Relaxed structures: MoTeS on GaSe

In the stack, the two sheets are strained by up to about 3% to share a cell.

The stack (Ga6Mo4S4Se6Te4), relaxed in r2SCAN+rVV10:
24
Lattice="6.6029 0 0 -3.3015 5.7183 0 0 0 25.4482" pbc="T T F"
Se -1.099 1.906 7.022
Se 2.2 3.813 7.023
Se -1.101 5.717 7.025
Ga 3.303 1.907 8.161
Ga 0 3.811 8.163
Ga 3.3 5.718 8.164
Ga 6.6 0.001 10.603
Ga 3.304 1.908 10.593
Ga 0 3.809 10.603
Se 2.206 0.012 11.721
Se 5.494 1.905 11.738
Se 2.204 3.801 11.732
S 0.318 2.078 15.07
S 3.608 2.076 15.064
S -1.344 4.925 15.082
S 1.959 4.945 15.075
Mo 0.311 0.172 16.558
Mo 3.608 0.171 16.557
Mo -1.34 3.023 16.557
Mo 1.963 3.033 16.556
Te 0.312 2.077 18.469
Te 3.611 2.076 18.469
Te -1.341 4.933 18.469
Te 1.96 4.937 18.469
